Relaxed structures: Fd-3m PrMg2(110) on P6/mmm ZrB2(10-11)

1 cell of PrMg2(110) on 4 of ZrB2(10-11), with [1-10] along [1-210]; the film is strained by +3.2% and +3.0% in the plane and −1.9% along its normal. The learned potential PET-MAD placed the film on the substrate, for up to three pairs of terminations. DFT then relaxed up to 6 Å on each side of the interface, with the rest of the substrate held and the rest of the film rigid, and the same atoms of each slab alone.

The interface (48 B, 16 Mg, 8 Pr and 24 Zr atoms), relaxed in r2SCAN+rVV10:
96
Lattice="-6.3291 0 0 0 -8.965 0 0 0 38.4" pbc="T T F"
B -6.327 -6.495 7.309
B -3.163 -6.495 7.309
B -4.745 -2.013 7.309
B -1.581 -2.013 7.309
Zr -4.746 -8.394 7.556
Zr -1.582 -8.394 7.556
Zr -3.164 -3.911 7.556
Zr 0.001 -3.911 7.556
B -4.745 -5.885 7.786
B -1.581 -5.885 7.786
B -6.327 -1.402 7.786
B -3.163 -1.402 7.786
B -4.746 -4.738 9.335
B -1.582 -4.738 9.335
B -3.164 -0.256 9.335
B 0.001 -0.256 9.335
Zr -3.165 -6.7 9.731
Zr 0 -6.7 9.731
Zr -4.747 -2.218 9.731
Zr -1.583 -2.218 9.731
B -4.747 -8.658 10.04
B -1.583 -8.658 10.04
B -3.165 -4.175 10.04
B 0 -4.175 10.04
B -4.746 -7.543 11.51
B -1.582 -7.543 11.51
B -3.164 -3.06 11.51
B 0 -3.06 11.51
Zr -4.747 -5.016 11.865
Zr -1.582 -5.016 11.865
Zr -3.164 -0.533 11.865
Zr 0 -0.533 11.865
B -3.165 -6.989 12.222
B 0 -6.989 12.222
B -4.747 -2.506 12.222
B -1.582 -2.506 12.222
B -3.165 -5.872 13.668
B 0 -5.872 13.668
B -4.747 -1.389 13.668
B -1.582 -1.389 13.668
Zr -4.745 -7.834 14.029
Zr -1.584 -7.834 14.029
Zr -3.165 -3.351 14.029
Zr 0 -3.352 14.027
B -4.748 -5.306 14.381
B -1.581 -5.306 14.381
B -3.165 -0.822 14.382
B 0 -0.824 14.385
B 0 -8.671 15.847
B -3.165 -8.684 15.87
B -4.749 -4.198 15.853
B -1.58 -4.198 15.853
Zr -3.165 -6.146 16.196
Zr 0 -6.15 16.19
Zr -4.744 -1.669 16.196
Zr -1.585 -1.669 16.196
B -4.736 -8.108 16.566
B -1.593 -8.109 16.566
B -3.165 -3.63 16.558
B 0 -3.624 16.56
B -4.742 -6.972 18.033
B -1.587 -6.972 18.033
B -3.165 -2.511 18.041
B 0 -2.482 18.029
Zr 0 -8.896 18.301
Zr -4.766 -4.445 18.348
Zr -1.564 -4.445 18.347
Zr -3.165 -8.961 18.417
B 0 -6.4 18.623
B -4.734 -1.953 18.647
B -1.596 -1.953 18.647
B -3.165 -6.398 18.654
Mg -4.757 -6.952 20.474
Mg -1.574 -6.952 20.475
Pr -3.164 -3.17 20.817
Pr -0.001 -1.682 20.806
Mg 0 -4.77 21.854
Mg -3.167 -0.031 22.082
Pr -0.005 -7.963 23.578
Pr -3.165 -5.729 23.57
Mg -4.735 -2.345 23.763
Mg -1.599 -2.344 23.764
Mg -0.003 -4.617 25.019
Mg -3.169 -0.044 25.086
Mg -4.749 -6.784 26.605
Mg -1.582 -6.791 26.605
Pr -3.17 -3.46 26.663
Pr -0.003 -1.147 26.667
Mg -0.003 -4.558 28.118
Mg -3.168 -0.059 28.114
Pr -0.007 -7.928 29.592
Pr -3.164 -5.654 29.591
Mg -4.754 -2.307 29.67
Mg -1.59 -2.313 29.674
Mg -3.167 -8.842 31.07
Mg 0 -4.745 31.075

The strained slab of Fd-3m PrMg2(110) alone (16 Mg and 8 Pr atoms), relaxed in r2SCAN+rVV10:
24
Lattice="-6.3291 0 0 0 -8.965 0 0 0 24" pbc="T T F"
Mg -4.752 -6.873 6.877
Mg -1.588 -6.871 6.877
Pr -3.17 -3.628 6.985
Pr -0.003 -1.153 6.983
Mg -0.004 -4.547 8.089
Mg -3.168 -0.233 8.087
Pr -0.006 -8.049 9.692
Pr -3.169 -5.697 9.694
Mg -4.752 -2.39 9.759
Mg -1.586 -2.388 9.759
Mg -0.006 -4.643 11.165
Mg -3.171 -0.133 11.164
Mg -4.752 -6.867 12.68
Mg -1.585 -6.874 12.68
Pr -3.173 -3.543 12.738
Pr -0.007 -1.23 12.741
Mg -0.006 -4.641 14.193
Mg -3.171 -0.142 14.189
Pr -0.011 -8.011 15.667
Pr -3.168 -5.737 15.665
Mg -4.757 -2.39 15.744
Mg -1.593 -2.396 15.748
Mg -3.171 -8.925 17.145
Mg -0.003 -4.828 17.15

The interface (48 B, 16 Mg, 8 Pr and 24 Zr atoms), relaxed in r2SCAN+rVV10:
96
Lattice="-6.3291 0 0 0 -8.965 0 0 0 36" pbc="T T F"
B -6.327 -6.495 6.553
B -3.163 -6.495 6.553
B -4.745 -2.013 6.553
B -1.581 -2.013 6.553
Zr -4.746 -8.394 6.8
Zr -1.582 -8.394 6.8
Zr -3.164 -3.911 6.8
Zr 0.001 -3.911 6.8
B -4.745 -5.885 7.03
B -1.581 -5.885 7.03
B -6.327 -1.402 7.03
B -3.163 -1.402 7.03
B -4.746 -4.738 8.579
B -1.582 -4.738 8.579
B -3.164 -0.256 8.579
B 0.001 -0.256 8.579
Zr -3.165 -6.7 8.975
Zr 0 -6.7 8.975
Zr -4.747 -2.218 8.975
Zr -1.583 -2.218 8.975
B -4.747 -8.658 9.284
B -1.583 -8.658 9.284
B -3.165 -4.175 9.284
B 0 -4.175 9.284
B -4.746 -7.543 10.754
B -1.582 -7.543 10.754
B -3.164 -3.06 10.754
B 0 -3.06 10.754
Zr -4.747 -5.016 11.109
Zr -1.582 -5.016 11.109
Zr -3.164 -0.533 11.109
Zr 0 -0.533 11.109
B -3.165 -6.989 11.466
B 0 -6.989 11.466
B -4.747 -2.506 11.466
B -1.582 -2.506 11.466
B -3.165 -5.872 12.912
B 0 -5.872 12.912
B -4.747 -1.389 12.912
B -1.582 -1.389 12.912
Zr -4.748 -7.835 13.278
Zr -1.583 -7.837 13.279
Zr -6.326 -3.343 13.268
Zr -3.164 -3.342 13.266
B -4.747 -5.301 13.616
B -1.582 -5.3 13.613
B -3.164 -0.825 13.638
B 0 -0.822 13.633
B -3.164 -8.679 15.119
B -0.002 -8.684 15.118
B -4.744 -4.186 15.077
B -1.581 -4.183 15.066
Zr -3.167 -6.146 15.418
Zr -0.005 -6.144 15.418
Zr -4.743 -1.661 15.474
Zr -1.574 -1.661 15.464
B -4.754 -8.116 15.818
B -1.583 -8.111 15.832
B -6.321 -3.609 15.784
B -3.163 -3.609 15.773
B -4.766 -6.969 17.227
B -1.599 -6.962 17.304
B -3.148 -2.487 17.255
B -6.313 -2.513 17.372
Zr -4.743 -4.46 17.529
Zr -1.576 -4.435 17.482
Zr -3.158 -8.914 17.646
Zr -6.324 -8.92 17.656
B -3.191 -6.405 17.846
B -0.03 -6.381 17.863
B -4.733 -1.973 17.993
B -1.554 -1.955 17.968
Mg -3.08 -2.967 19.536
Mg -4.863 -6.815 19.594
Pr -1.814 -6.341 20.155
Pr -6.201 -3.443 20.274
Mg -1.403 -0.576 20.435
Mg -4.543 -0.592 20.494
Mg -5.894 -7.536 22.247
Mg -2.797 -2.736 22.267
Mg -4.353 -5.107 23.473
Pr -2.791 -8.464 23.551
Mg -1.185 -5.105 23.599
Pr -5.971 -1.773 23.588
Mg -5.955 -7.354 25.127
Mg -2.791 -2.869 25.126
Mg -4.372 -0.628 26.568
Mg -1.206 -0.634 26.566
Pr -2.795 -6.359 26.71
Pr -5.957 -3.863 26.717
Mg -5.953 -7.442 28.213
Mg -2.789 -2.793 28.207
Pr -2.787 -8.338 29.347
Pr -5.958 -1.904 29.343
Mg -4.377 -5.112 29.462
Mg -1.215 -5.117 29.466

The strained slab of Fd-3m PrMg2(110) alone (16 Mg and 8 Pr atoms), relaxed in r2SCAN+rVV10:
24
Lattice="-6.3291 0 0 0 -8.965 0 0 0 24" pbc="T T F"
Mg -5.917 -7.01 6.887
Mg -2.744 -3.012 6.885
Mg -4.333 -0.529 8.22
Mg -1.17 -0.527 8.22
Pr -2.754 -6.165 8.461
Pr -5.912 -3.853 8.46
Mg -5.916 -7.27 9.82
Mg -2.751 -2.752 9.819
Pr -2.75 -8.362 11.225
Pr -5.916 -1.659 11.219
Mg -4.334 -5.01 11.374
Mg -1.167 -5.01 11.373
Mg -5.914 -7.253 12.81
Mg -2.749 -2.769 12.81
Mg -1.164 -0.534 14.249
Mg -4.33 -0.527 14.251
Pr -2.753 -6.258 14.393
Pr -5.915 -3.763 14.4
Mg -5.912 -7.342 15.896
Mg -2.747 -2.692 15.89
Pr -2.745 -8.238 17.03
Pr -5.916 -1.804 17.026
Mg -4.335 -5.011 17.145
Mg -1.173 -5.017 17.149

The interface (48 B, 16 Mg, 8 Pr and 24 Zr atoms), relaxed in r2SCAN+rVV10:
96
Lattice="-6.3291 0 0 0 -8.965 0 0 0 38.4" pbc="T T F"
B -6.327 -6.495 7.084
B -3.163 -6.495 7.084
B -4.745 -2.013 7.084
B -1.581 -2.013 7.084
Zr -4.746 -8.394 7.331
Zr -1.582 -8.394 7.331
Zr -3.164 -3.911 7.331
Zr 0.001 -3.911 7.331
B -4.745 -5.885 7.561
B -1.581 -5.885 7.561
B -6.327 -1.402 7.561
B -3.163 -1.402 7.561
B -4.746 -4.738 9.11
B -1.582 -4.738 9.11
B -3.164 -0.256 9.11
B 0.001 -0.256 9.11
Zr -3.165 -6.7 9.506
Zr 0 -6.7 9.506
Zr -4.747 -2.218 9.506
Zr -1.583 -2.218 9.506
B -4.747 -8.658 9.815
B -1.583 -8.658 9.815
B -3.165 -4.175 9.815
B 0 -4.175 9.815
B -4.746 -7.543 11.285
B -1.582 -7.543 11.285
B -3.164 -3.06 11.285
B 0 -3.06 11.285
Zr -4.747 -5.016 11.64
Zr -1.582 -5.016 11.64
Zr -3.164 -0.533 11.64
Zr 0 -0.533 11.64
B -3.165 -6.989 11.997
B 0 -6.989 11.997
B -4.747 -2.506 11.997
B -1.582 -2.506 11.997
B -3.165 -5.872 13.443
B 0 -5.872 13.443
B -4.747 -1.389 13.443
B -1.582 -1.389 13.443
Zr -4.746 -7.836 13.81
Zr -1.584 -7.836 13.81
Zr -3.164 -3.345 13.803
Zr 0 -3.343 13.798
B -4.745 -5.299 14.146
B -1.584 -5.299 14.146
B -3.165 -0.821 14.16
B 0 -0.825 14.17
B 0 -8.672 15.648
B -4.748 -4.189 15.608
B -1.581 -4.189 15.609
B -3.164 -8.677 15.657
Zr 0 -6.146 15.936
Zr -3.165 -6.147 15.952
Zr -4.742 -1.659 15.989
Zr -1.587 -1.659 15.989
B -3.165 -3.616 16.325
B 0 -3.615 16.313
B -4.74 -8.106 16.365
B -1.589 -8.106 16.365
B 0 -2.48 17.758
B -4.742 -6.957 17.873
B -1.588 -6.957 17.874
B -3.164 -2.512 17.89
Zr 0 -8.926 18.143
Zr -4.743 -4.458 18.059
Zr -1.586 -4.458 18.059
Zr -3.165 -8.912 18.175
B 0 -6.362 18.29
B -3.165 -6.349 18.443
B -4.739 -1.948 18.49
B -1.591 -1.948 18.49
Mg 0 -2.867 20.035
Pr -3.165 -3.352 20.738
Pr 0 -6.278 20.813
Mg -4.766 -0.417 20.918
Mg -1.565 -0.417 20.918
Mg -3.166 -7.094 22.323
Mg -0.002 -2.443 22.702
Pr -0.002 -8.128 23.941
Mg -4.736 -4.835 23.899
Mg -1.599 -4.835 23.899
Pr -3.167 -1.485 23.957
Mg -3.168 -7.074 25.476
Mg -0.003 -2.59 25.477
Pr -0.006 -6.008 27.008
Mg -4.757 -0.377 26.965
Mg -1.574 -0.37 26.963
Pr -3.17 -3.623 27.106
Mg -3.167 -7.148 28.441
Mg -0.001 -2.579 28.63
Pr -3.164 -1.567 29.841
Pr -0.008 -8.147 29.904
Mg -4.742 -4.958 29.954
Mg -1.603 -4.953 29.956
Mg -3.167 -7.368 31.366

The strained slab of Fd-3m PrMg2(110) alone (16 Mg and 8 Pr atoms), relaxed in r2SCAN+rVV10:
24
Lattice="-6.3291 0 0 0 -8.965 0 0 0 25.6" pbc="T T F"
Mg -0.007 -2.627 6.93
Mg -4.763 -0.243 8.302
Mg -1.579 -0.243 8.302
Pr -3.172 -3.495 8.423
Pr -0.006 -5.851 8.537
Mg -3.171 -6.939 9.689
Mg -0.006 -2.524 9.846
Pr -3.17 -1.425 11.228
Pr -0.006 -8.086 11.266
Mg -4.727 -4.731 11.343
Mg -1.615 -4.731 11.343
Mg -3.171 -6.965 12.79
Mg -0.006 -2.481 12.791
Pr -0.009 -5.899 14.323
Mg -4.76 -0.268 14.279
Mg -1.577 -0.261 14.278
Pr -3.173 -3.514 14.42
Mg -3.17 -7.039 15.756
Mg -0.004 -2.47 15.944
Pr -0.011 -8.038 17.219
Pr -3.167 -1.458 17.155
Mg -4.745 -4.849 17.269
Mg -1.606 -4.844 17.271
Mg -3.17 -7.259 18.68
